Relaxed structures: P63/mmc C(0001) on Cmcm HfGe2(010)

17 cells of C(0001) on 6 of HfGe2(010), with [7-5-20] along [201]; the film is strained by +0.2% and −4.8% in the plane and −0.6% along its normal. The learned potential PET-MAD placed the film on the substrate, for up to three pairs of terminations. DFT then relaxed up to 6 Å on each side of the interface, with the rest of the substrate held and the rest of the film rigid, and the same atoms of each slab alone.

The interface (C136Ge48Hf24), relaxed in r2SCAN+rVV10:
208
Lattice="3.7328 7.5595 0 -7.4656 7.5595 0 0 0 40.32" pbc="T T F"
Ge -2.8 5.667 6.943
Ge 0.933 5.667 6.943
Ge -6.532 9.447 6.943
Ge -2.8 9.447 6.943
Ge 0.933 9.447 6.943
Ge -2.8 13.226 6.943
Hf -0.936 3.778 7.103
Hf -4.669 7.557 7.103
Hf -0.936 7.557 7.103
Hf 2.797 7.557 7.103
Hf -4.669 11.337 7.103
Hf -0.936 11.337 7.103
Ge -0.935 1.887 9.073
Ge -4.667 5.667 9.073
Ge -0.935 5.667 9.073
Ge 2.798 5.667 9.073
Ge -4.667 9.447 9.073
Ge -0.935 9.447 9.073
Hf -2.799 3.775 9.797
Hf 0.934 3.775 9.797
Hf -6.532 7.555 9.797
Hf -2.799 7.555 9.797
Hf 0.934 7.555 9.797
Hf -2.799 11.335 9.797
Ge 0.933 1.89 11.926
Ge -0.933 3.78 11.934
Ge -2.8 5.67 11.926
Ge 0.933 5.67 11.926
Ge -4.666 7.56 11.934
Ge -0.933 7.56 11.934
Ge 2.8 7.56 11.934
Ge -2.8 9.449 11.926
Ge 0.933 9.449 11.926
Ge -4.666 11.339 11.934
Ge -0.933 11.339 11.934
Ge -2.8 13.229 11.926
Hf -0.933 1.89 14.084
Hf -4.666 5.67 14.084
Hf -0.933 5.67 14.084
Hf 2.8 5.67 14.084
Hf -4.666 9.449 14.084
Hf -0.933 9.449 14.084
Ge -2.8 3.78 14.78
Ge 0.933 3.78 14.78
Ge -6.532 7.559 14.78
Ge -2.8 7.56 14.78
Ge 0.933 7.56 14.78
Ge -2.8 11.339 14.78
Ge -0.933 3.779 16.657
Ge -4.666 7.558 16.665
Ge -0.934 7.562 16.656
Ge 2.801 7.557 16.663
Ge -4.667 11.339 16.667
Ge -0.932 11.338 16.662
Hf 0.931 1.89 17.141
Hf -2.796 5.668 17.136
Hf 0.932 5.672 17.118
Hf 0.937 9.447 17.135
Hf -2.801 9.45 17.146
Hf -2.8 13.227 17.125
Ge -4.677 5.671 19.337
Ge -0.92 5.674 19.339
Ge -0.942 1.891 19.393
Ge 0.936 3.789 19.448
Ge 2.797 5.662 19.366
Ge -4.668 9.443 19.387
Ge -0.926 9.452 19.365
Ge -2.801 3.765 19.468
Ge -6.537 7.56 19.453
Ge -2.801 7.558 19.46
Ge 0.936 7.551 19.471
Ge -2.799 11.349 19.471
C 0.302 1.294 22.994
C -0.793 2.17 23.001
C -0.578 3.518 22.998
C 0.744 3.948 22.989
C -2.992 3.96 23.009
C -1.671 4.393 23.003
C -4.086 4.837 23.004
C 0.96 5.295 22.994
C -1.456 5.741 23.002
C 2.282 5.727 22.989
C -3.871 6.184 22.994
C -0.134 6.171 23.002
C -6.286 6.629 22.989
C -2.549 6.616 23.001
C -4.964 7.061 22.986
C 2.497 7.074 23
C -7.38 7.507 22.993
C 0.08 7.518 23.01
C 1.402 7.95 23.009
C -2.334 7.964 23.001
C -4.748 8.408 22.985
C -1.012 8.395 23.011
C -3.427 8.841 22.994
C -5.842 9.285 22.986
C 1.618 9.297 23.013
C -0.796 9.742 23.013
C -3.212 10.188 22.992
C 0.526 10.172 23.016
C -5.627 10.632 22.987
C -1.89 10.618 23.003
C -4.306 11.064 22.984
C -1.674 11.965 22.999
C -4.088 12.411 22.986
C -2.767 12.842 22.991
C 0.376 1.274 26.287
C 0.589 2.621 26.285
C -1.828 3.067 26.291
C -0.505 3.497 26.288
C -2.921 3.943 26.291
C 2.126 4.4 26.285
C -0.288 4.844 26.287
C -2.704 5.29 26.287
C 1.034 5.277 26.286
C -5.119 5.734 26.287
C -1.381 5.72 26.287
C -3.797 6.166 26.288
C -6.213 6.61 26.287
C 1.248 6.624 26.29
C -1.167 7.067 26.29
C 2.571 7.055 26.29
C -3.581 7.513 26.286
C 0.155 7.501 26.293
C -2.259 7.945 26.288
C -5.997 7.957 26.285
C -4.674 8.39 26.285
C 2.787 8.402 26.291
C 0.371 8.847 26.294
C -2.045 9.291 26.29
C 1.694 9.279 26.292
C -4.461 9.737 26.285
C -0.723 9.722 26.294
C -3.138 10.167 26.288
C -5.555 10.612 26.284
C -0.51 11.07 26.292
C -2.925 11.514 26.288
C -1.603 11.947 26.289
C -4.017 12.391 26.287
C -3.802 13.738 26.288
C 0.21 1.335 29.617
C -0.886 2.212 29.617
C -0.668 3.559 29.617
C -3.084 4.003 29.617
C 0.651 3.99 29.617
C -1.764 4.435 29.617
C -4.179 4.88 29.617
C 0.869 5.337 29.617
C -1.547 5.782 29.617
C 2.188 5.769 29.617
C -3.962 6.227 29.617
C -0.227 6.214 29.617
C -6.377 6.671 29.617
C -2.642 6.659 29.617
C -5.058 7.103 29.617
C 2.406 7.116 29.617
C 3.725 7.548 29.617
C -0.01 7.561 29.617
C -2.425 8.005 29.617
C 1.31 7.993 29.617
C -1.105 8.437 29.617
C -4.84 8.45 29.617
C -3.521 8.882 29.617
C -5.936 9.326 29.617
C 1.527 9.34 29.617
C -0.888 9.784 29.617
C -3.303 10.229 29.617
C 0.432 10.216 29.617
C -5.719 10.674 29.617
C -1.984 10.661 29.617
C -4.399 11.105 29.617
C -1.766 12.008 29.617
C -4.182 12.452 29.617
C -2.862 12.884 29.617
C 0.197 1.402 33.244
C 0.414 2.75 33.244
C -2.001 3.195 33.244
C -0.682 3.626 33.244
C -3.097 4.07 33.244
C 1.951 4.529 33.244
C -0.464 4.973 33.244
C -2.88 5.418 33.244
C 0.855 5.404 33.244
C -1.56 5.849 33.244
C -5.295 5.863 33.244
C -3.975 6.294 33.244
C -6.391 6.738 33.244
C 1.073 6.752 33.244
C -1.342 7.197 33.244
C 2.393 7.183 33.244
C -3.758 7.641 33.244
C -0.023 7.628 33.244
C -6.173 8.086 33.244
C -2.438 8.072 33.244
C -4.854 8.517 33.244
C 2.61 8.531 33.244
C 0.195 8.975 33.244
C -2.221 9.42 33.244
C 1.514 9.407 33.244
C -4.636 9.865 33.244
C -0.901 9.851 33.244
C -3.317 10.296 33.244
C -5.732 10.741 33.244
C -0.684 11.199 33.244
C -3.099 11.643 33.244
C -1.779 12.075 33.244
C -4.195 12.519 33.244
C -3.977 13.867 33.244

The strained slab of P63/mmc C(0001) alone (C136), relaxed in r2SCAN+rVV10:
136
Lattice="3.7328 7.5595 0 -7.4656 7.5595 0 0 0 24" pbc="T T F"
C 0.334 1.306 7.074
C -0.76 2.182 7.074
C -0.547 3.53 7.071
C -2.961 3.979 7.074
C 0.776 3.963 7.071
C -1.637 4.409 7.072
C -4.054 4.855 7.076
C 0.99 5.311 7.072
C 2.313 5.743 7.077
C -1.425 5.757 7.071
C -3.84 6.203 7.073
C -0.102 6.188 7.073
C -6.255 6.646 7.076
C -2.517 6.633 7.071
C -4.934 7.078 7.073
C 2.528 7.089 7.077
C -7.348 7.52 7.077
C 0.112 7.534 7.074
C -2.303 7.982 7.072
C 1.435 7.964 7.079
C -4.718 8.424 7.071
C -0.979 8.412 7.077
C -3.397 8.858 7.072
C -5.811 9.299 7.071
C 1.65 9.311 7.075
C -0.765 9.76 7.075
C -3.182 10.206 7.073
C 0.559 10.19 7.079
C -5.596 10.646 7.071
C -1.859 10.637 7.078
C -4.276 11.08 7.074
C -1.645 11.985 7.077
C -4.06 12.426 7.076
C -2.739 12.859 7.078
C 0.481 1.259 10.399
C 0.698 2.605 10.399
C -1.717 3.05 10.4
C -0.395 3.481 10.398
C -2.811 3.927 10.401
C -0.18 4.829 10.399
C -2.596 5.274 10.399
C 1.142 5.26 10.399
C -5.012 5.721 10.4
C -1.274 5.705 10.398
C -3.689 6.151 10.399
C -6.106 6.596 10.401
C 1.357 6.607 10.401
C 2.678 7.04 10.402
C -1.059 7.052 10.4
C -3.474 7.499 10.399
C 0.263 7.483 10.4
C -5.89 7.943 10.4
C -2.152 7.93 10.398
C -4.568 8.374 10.398
C 2.893 8.386 10.401
C 0.478 8.831 10.401
C -1.938 9.278 10.4
C 1.8 9.263 10.401
C -4.353 9.721 10.399
C -0.615 9.708 10.402
C -3.031 10.154 10.4
C -5.447 10.597 10.398
C -0.401 11.057 10.4
C -2.817 11.501 10.401
C -5.231 11.943 10.4
C -1.495 11.933 10.402
C -3.91 12.377 10.401
C -3.695 13.723 10.401
C 0.378 1.266 13.719
C -0.718 2.142 13.719
C -0.5 3.489 13.719
C -2.916 3.934 13.719
C 0.819 3.921 13.719
C -1.596 4.366 13.719
C -4.011 4.811 13.719
C 1.037 5.268 13.719
C -1.379 5.713 13.719
C 2.356 5.7 13.719
C -0.059 6.145 13.719
C -3.794 6.157 13.719
C -6.209 6.602 13.719
C -2.474 6.589 13.719
C -4.89 7.034 13.719
C 2.574 7.047 13.719
C -7.305 7.479 13.719
C 0.159 7.492 13.719
C -2.257 7.936 13.719
C 1.478 7.923 13.719
C -4.672 8.381 13.719
C -0.937 8.368 13.719
C -3.353 8.813 13.719
C -5.768 9.257 13.719
C 1.696 9.27 13.719
C -0.72 9.715 13.719
C 0.6 10.147 13.719
C -3.135 10.159 13.719
C -5.551 10.604 13.719
C -1.816 10.591 13.719
C -4.231 11.036 13.719
C -1.598 11.938 13.719
C -4.013 12.383 13.719
C -2.694 12.815 13.719
C 0.365 1.333 17.345
C 0.582 2.681 17.345
C -1.833 3.125 17.345
C -0.513 3.556 17.345
C -2.929 4.001 17.345
C 2.119 4.459 17.345
C -0.296 4.904 17.345
C -2.711 5.349 17.345
C 1.024 5.335 17.345
C -5.127 5.793 17.345
C -1.392 5.78 17.345
C -3.807 6.225 17.345
C -6.223 6.669 17.345
C 1.241 6.683 17.345
C -1.174 7.127 17.345
C 2.561 7.114 17.345
C -3.59 7.572 17.345
C 0.145 7.559 17.345
C -6.005 8.017 17.345
C -2.27 8.003 17.345
C -4.685 8.448 17.345
C 2.778 8.461 17.345
C 0.363 8.906 17.345
C 1.682 9.337 17.345
C -2.053 9.351 17.345
C -4.468 9.795 17.345
C -0.733 9.782 17.345
C -3.148 10.227 17.345
C -5.564 10.671 17.345
C -0.516 11.129 17.345
C -2.931 11.574 17.345
C -1.611 12.005 17.345
C -4.027 12.45 17.345
C -3.809 13.797 17.345

The interface (C136Ge48Hf24), relaxed in r2SCAN+rVV10:
208
Lattice="3.7328 7.5595 0 -7.4656 7.5595 0 0 0 40.32" pbc="T T F"
Ge 0.933 1.896 7.165
Ge -0.93 3.79 7.184
Ge -2.8 5.676 7.165
Ge 0.933 5.676 7.165
Ge -4.663 7.57 7.184
Ge -0.93 7.57 7.184
Ge 2.803 7.57 7.184
Ge -2.8 9.456 7.165
Ge 0.933 9.456 7.165
Ge -4.663 11.35 7.184
Ge -0.93 11.35 7.184
Ge -2.8 13.235 7.165
Hf -0.933 1.889 9.472
Hf -4.666 5.669 9.472
Hf -0.933 5.669 9.472
Hf 2.8 5.669 9.472
Hf -4.666 9.449 9.472
Hf -0.933 9.449 9.472
Ge -2.8 3.778 9.834
Ge 0.933 3.778 9.834
Ge -6.532 7.558 9.834
Ge -2.8 7.558 9.834
Ge 0.933 7.558 9.834
Ge -2.8 11.338 9.834
Ge -0.933 3.78 11.727
Ge -4.666 7.56 11.727
Ge -0.933 7.56 11.727
Ge 2.8 7.56 11.727
Ge -4.666 11.339 11.727
Ge -0.933 11.339 11.727
Hf 0.933 1.89 12.423
Hf -2.8 5.67 12.423
Hf 0.933 5.67 12.423
Hf -2.8 9.449 12.423
Hf 0.933 9.449 12.423
Hf -2.8 13.229 12.423
Ge -0.933 1.89 14.581
Ge -2.8 3.78 14.573
Ge 0.933 3.78 14.573
Ge -4.666 5.67 14.581
Ge -0.933 5.67 14.581
Ge 2.8 5.67 14.581
Ge -6.532 7.559 14.573
Ge -2.8 7.56 14.573
Ge 0.933 7.56 14.573
Ge -4.666 9.449 14.581
Ge -0.933 9.449 14.581
Ge -2.8 11.339 14.573
Hf -0.928 3.754 16.721
Hf -4.655 7.497 16.714
Hf 2.802 7.545 16.731
Hf -0.963 7.589 16.716
Hf -0.926 11.336 16.732
Hf -4.681 11.414 16.706
Ge 0.934 9.442 17.402
Ge 0.848 5.703 17.544
Ge -6.417 9.442 17.543
Ge -2.938 9.464 17.521
Ge -2.781 13.225 17.499
Ge -2.739 5.628 17.609
Ge -0.961 1.909 19.22
Ge -0.955 9.419 19.154
Ge 2.773 5.646 19.325
Ge -4.68 5.674 19.455
Hf 0.905 3.774 19.574
Hf -2.846 7.585 19.609
Hf -6.547 7.585 19.659
Hf 0.905 7.552 19.731
Hf -2.823 11.3 19.666
Hf -2.842 3.741 19.848
Ge -0.987 5.666 19.973
Ge -4.709 9.455 20
C 0.63 8.576 22.197
C 0.889 9.972 22.19
C -0.215 10.849 22.25
C 1.734 7.701 22.262
C 3.081 8.173 22.268
C -1.563 10.381 22.27
C -7.02 7.293 22.387
C -2.662 11.257 22.4
C -2.425 12.622 22.431
C -3.528 13.49 22.45
C -0.446 1.951 22.577
C -1.539 2.835 22.57
C -3.732 4.616 22.629
C -0.671 8.157 22.579
C -1.767 9.039 22.56
C -4.839 5.483 22.655
C 2.625 5.51 22.683
C 1.522 6.381 22.661
C -5.713 7.71 22.697
C -3.965 10.84 22.741
C -3.074 8.621 22.844
C 0.855 2.367 22.886
C -4.626 6.823 22.858
C -5.505 9.054 22.91
C -4.181 9.495 22.906
C -5.051 11.725 22.894
C 1.088 3.723 23.022
C -1.337 4.149 22.979
C -2.435 5.033 22.99
C 0.224 5.967 23.012
C -0.875 6.848 22.994
C -3.303 7.267 22.992
C -0.012 4.603 23.116
C -2.203 6.393 23.112
C 2.791 7.157 25.928
C 1.7 8.037 25.914
C 1.918 9.388 25.935
C -0.502 9.826 25.917
C 0.823 10.264 25.938
C -1.596 10.703 25.942
C 2.575 5.81 26.025
C -5.99 6.716 26.012
C -7.083 7.595 25.973
C 0.379 7.602 26.025
C -0.716 8.479 26.022
C -1.376 12.053 25.957
C -3.797 12.493 26.006
C -2.473 12.927 25.957
C 0.596 1.379 26.088
C -0.496 2.258 26.075
C -2.694 4.047 26.087
C -3.788 4.925 26.074
C -4.671 7.146 26.149
C -2.916 10.271 26.059
C -4.01 11.148 26.107
C -0.284 3.6 26.225
C -1.376 4.478 26.233
C 1.257 5.381 26.177
C -3.576 6.27 26.196
C 0.165 6.262 26.19
C -2.036 8.053 26.168
C -4.457 8.494 26.205
C -3.132 8.927 26.169
C -5.55 9.371 26.198
C -5.331 10.72 26.217
C 1.04 4.034 26.254
C -1.158 5.828 26.274
C -2.252 6.705 26.257
C -0.874 0.968 29.425
C -0.656 2.315 29.425
C 0.663 2.747 29.425
C -1.752 3.191 29.425
C 0.881 4.094 29.425
C -1.535 4.538 29.425
C 2.2 4.525 29.425
C -3.95 4.983 29.425
C -0.215 4.97 29.425
C -2.63 5.415 29.425
C -5.046 5.859 29.425
C 2.418 5.872 29.425
C 0.003 6.317 29.425
C 1.322 6.749 29.425
C -2.413 6.762 29.425
C -4.828 7.206 29.425
C -1.093 7.193 29.425
C -3.509 7.638 29.425
C -7.244 7.651 29.425
C -5.924 8.083 29.425
C 1.54 8.096 29.425
C -0.876 8.54 29.425
C -3.291 8.985 29.425
C 0.444 8.972 29.425
C -5.707 9.43 29.425
C -1.972 9.417 29.425
C -4.387 9.861 29.425
C 0.661 10.319 29.425
C -1.754 10.764 29.425
C -4.169 11.208 29.425
C -0.435 11.196 29.425
C -2.85 11.64 29.425
C -2.632 12.987 29.425
C -3.728 13.864 29.425
C 0.426 1.506 33.052
C -0.669 2.382 33.052
C -0.452 3.73 33.052
C -2.867 4.174 33.052
C 0.867 4.161 33.052
C -1.548 4.605 33.052
C -3.963 5.05 33.052
C 1.085 5.508 33.052
C 2.405 5.939 33.052
C -1.33 5.953 33.052
C -3.746 6.397 33.052
C -0.011 6.384 33.052
C -6.161 6.842 33.052
C -2.426 6.829 33.052
C -4.841 7.273 33.052
C 2.622 7.287 33.052
C -7.257 7.718 33.052
C 0.207 7.732 33.052
C -2.209 8.176 33.052
C 1.526 8.163 33.052
C -4.624 8.621 33.052
C -0.889 8.607 33.052
C -3.304 9.052 33.052
C -5.72 9.497 33.052
C 1.744 9.51 33.052
C -0.672 9.955 33.052
C -3.087 10.4 33.052
C 0.648 10.386 33.052
C -5.502 10.844 33.052
C -1.767 10.831 33.052
C -4.183 11.275 33.052
C -1.55 12.178 33.052
C -3.965 12.623 33.052
C -2.646 13.054 33.052
